Relaxed structures: P42/mnm RuO2(100) on Pnma HfSi(110)

3 cells of RuO2(100) on 1 of HfSi(110), with [01-1] along [001]; the film is strained by +2.2% and −4.2% in the plane and +1.5% along its normal. The learned potential PET-MAD placed the film on the substrate, for up to three pairs of terminations. DFT then relaxed up to 6 Å on each side of the interface, with the rest of the substrate held and the rest of the film rigid, and the same atoms of each slab alone.

The interface (14 Hf, 36 O, 18 Ru and 14 Si atoms), relaxed in r2SCAN+rVV10:
82
Lattice="5.2181 0 0 0 7.8175 0 0 0 38.4" pbc="T T F"
Hf 0.558 3.127 6.932
Si 3.159 2.282 7.038
Si 0.707 5.711 7.28
Hf 3.233 4.872 7.93
Hf 1.944 0.091 8.356
Si 4.516 7.13 8.601
Si 1.917 2.651 9.082
Hf 4.574 1.857 9.479
Hf 0.628 4.856 9.954
Si 3.322 4.045 10.44
Si 0.685 7.429 10.666
Hf 3.244 6.631 11.089
Hf 1.956 1.8 11.617
Si 4.492 1 12.032
Si 1.879 4.419 12.29
Hf 4.575 3.595 12.771
Hf 0.66 6.632 13.239
Si 3.341 5.823 13.69
Si 0.702 1.379 14.028
Hf 3.271 0.604 14.438
Hf 1.978 3.581 14.764
Si 4.549 2.828 15.391
Si 1.894 6.276 15.561
Hf 4.57 5.423 16.209
Hf 0.724 0.742 16.779
Si 1.823 4.537 17.106
Si 3.319 0.247 17.163
O 4.025 4.947 18.147
O 2.062 7.32 18.128
O 0.391 2.137 18.253
Hf 3.766 2.943 18.577
Ru 0.703 4.26 19.003
Ru 2.03 1.292 19.124
Ru 3.967 6.736 19.151
O 2.161 3.267 19.926
O 0.41 6.025 19.891
O 3.754 0.695 20.016
O 4.621 3.274 20.464
O 2.944 5.908 20.622
O 1.113 0.671 20.739
Ru 4.77 1.473 21.514
Ru 3.084 4.133 21.515
Ru 1.315 6.694 21.466
O 3.197 2.312 22.347
O 1.475 4.893 22.324
O 4.942 7.492 22.348
O 0.588 2.289 22.882
O 4.097 4.913 22.893
O 2.339 7.498 22.89
Ru 2.165 1.478 23.751
Ru 0.434 4.079 23.752
Ru 3.91 6.687 23.757
O 3.724 0.652 24.649
O 1.984 3.258 24.649
O 0.245 5.863 24.649
O 1.113 0.646 25.116
O 4.592 3.252 25.116
O 2.853 5.858 25.116
Ru 4.793 1.493 26.019
Ru 3.053 4.098 26.019
Ru 1.314 6.704 26.019
O 3.233 2.312 26.885
O 1.493 4.918 26.885
O 4.972 7.524 26.885
O 0.623 2.314 27.424
O 4.102 4.92 27.424
O 2.363 7.526 27.424
Ru 2.195 1.5 28.299
Ru 0.456 4.106 28.299
Ru 3.934 6.712 28.299
O 3.772 0.691 29.155
O 2.032 3.297 29.155
O 0.293 5.903 29.155
O 1.179 0.706 29.735
O 4.658 3.312 29.735
O 2.918 5.918 29.735
Ru 4.74 1.451 30.577
Ru 3.001 4.057 30.577
Ru 1.261 6.663 30.577
O 3.388 2.43 31.484
O 1.649 5.036 31.484
O 5.127 7.642 31.484

The strained slab of P42/mnm RuO2(100) alone (36 O and 18 Ru atoms), relaxed in r2SCAN+rVV10:
54
Lattice="5.2181 0 0 0 7.8175 0 0 0 26.88" pbc="T T F"
O 0.838 2.424 6.827
O 4.316 5.029 6.828
O 2.577 7.635 6.828
Ru 2.17 1.437 7.753
Ru 0.431 4.043 7.753
Ru 3.91 6.649 7.753
O 3.827 0.704 8.595
O 2.087 3.309 8.596
O 0.348 5.915 8.595
O 1.208 0.673 9.182
O 4.687 3.279 9.182
O 2.948 5.885 9.182
Ru 4.848 1.483 10.029
Ru 3.108 4.089 10.029
Ru 1.369 6.695 10.029
O 3.265 2.289 10.894
O 1.526 4.895 10.894
O 5.005 7.501 10.895
O 0.654 2.29 11.442
O 4.133 4.896 11.443
O 2.393 7.501 11.443
Ru 2.217 1.469 12.312
Ru 0.478 4.074 12.312
Ru 3.957 6.68 12.312
O 3.775 0.644 13.201
O 2.035 3.25 13.201
O 0.296 5.856 13.201
O 1.164 0.639 13.669
O 4.643 3.244 13.669
O 2.904 5.85 13.669
Ru 4.843 1.485 14.571
Ru 3.104 4.091 14.571
Ru 1.365 6.697 14.571
O 3.283 2.305 15.437
O 1.544 4.911 15.437
O 5.023 7.517 15.437
O 0.674 2.307 15.976
O 4.153 4.913 15.976
O 2.413 7.519 15.976
Ru 2.246 1.493 16.851
Ru 0.506 4.099 16.851
Ru 3.985 6.704 16.851
O 3.822 0.684 17.707
O 2.083 3.289 17.707
O 0.344 5.895 17.707
O 1.23 0.699 18.287
O 4.709 3.305 18.287
O 2.969 5.91 18.287
Ru 4.791 1.444 19.13
Ru 3.051 4.05 19.13
Ru 1.312 6.655 19.13
O 3.439 2.423 20.036
O 1.7 5.029 20.036
O 5.178 7.635 20.036

The interface (14 Hf, 36 O, 18 Ru and 14 Si atoms), relaxed in r2SCAN+rVV10:
82
Lattice="5.2181 0 0 0 7.8175 0 0 0 38.4" pbc="T T F"
Si 0.659 5.686 6.691
Hf 3.254 4.976 7.335
Hf 1.991 0.054 7.824
Si 4.563 7.2 7.949
Si 1.952 2.686 8.24
Hf 4.59 1.875 8.906
Hf 0.633 4.86 9.325
Si 3.315 4.039 9.774
Si 0.682 7.442 10.065
Hf 3.247 6.635 10.461
Hf 1.964 1.833 10.948
Si 4.498 1.013 11.422
Si 1.889 4.419 11.683
Hf 4.564 3.598 12.113
Hf 0.643 6.64 12.611
Si 3.304 5.841 12.987
Si 0.692 1.408 13.424
Hf 3.243 0.613 13.725
Hf 1.939 3.627 14.282
Si 4.452 2.783 14.856
Si 1.915 6.27 14.953
Hf 4.589 5.455 15.244
Hf 0.665 0.603 16.232
Si 3.256 7.666 16.273
Si 0.846 3.225 16.734
Hf 2.015 5.578 17.631
Si 4.613 5.061 17.739
Hf 3.682 2.193 17.827
O 5.139 0.826 18.284
O 1.786 3.479 18.282
O 3.481 6.25 18.774
Ru 1.603 1.538 19.344
Ru 0.099 6.785 19.331
Ru 3.469 4.274 19.519
O 3.454 2.298 19.964
O 1.669 7.628 20.174
O 5.089 5.06 20.341
O 0.775 2.503 20.838
O 4.297 7.676 20.88
O 2.453 5.087 20.975
Ru 4.421 1.632 21.675
Ru 0.894 4.271 21.737
Ru 2.657 6.903 21.699
O 2.815 0.889 22.532
O 4.511 3.439 22.547
O 1.06 6.098 22.579
O 0.211 0.881 23.11
O 1.933 3.478 23.123
O 3.674 6.092 23.118
Ru 1.773 1.694 23.971
Ru 3.506 4.298 23.973
Ru 0.026 6.91 23.98
O 3.323 2.518 24.868
O 5.062 5.123 24.868
O 1.583 7.729 24.868
O 0.712 2.523 25.335
O 2.452 5.129 25.335
O 4.191 7.735 25.335
Ru 4.391 1.677 26.238
Ru 0.913 4.282 26.238
Ru 2.652 6.888 26.238
O 2.831 0.857 27.104
O 4.571 3.463 27.104
O 1.092 6.068 27.104
O 0.222 0.855 27.643
O 1.961 3.461 27.643
O 3.701 6.067 27.643
Ru 1.794 1.669 28.517
Ru 3.533 4.275 28.517
Ru 0.054 6.881 28.517
O 3.37 2.478 29.374
O 5.11 5.084 29.374
O 1.631 7.69 29.374
O 0.778 2.463 29.954
O 2.517 5.069 29.954
O 4.257 7.675 29.954
Ru 4.339 1.718 30.796
Ru 0.86 4.324 30.796
Ru 2.599 6.93 30.796
O 2.987 0.739 31.703
O 4.726 3.345 31.703
O 1.248 5.95 31.703
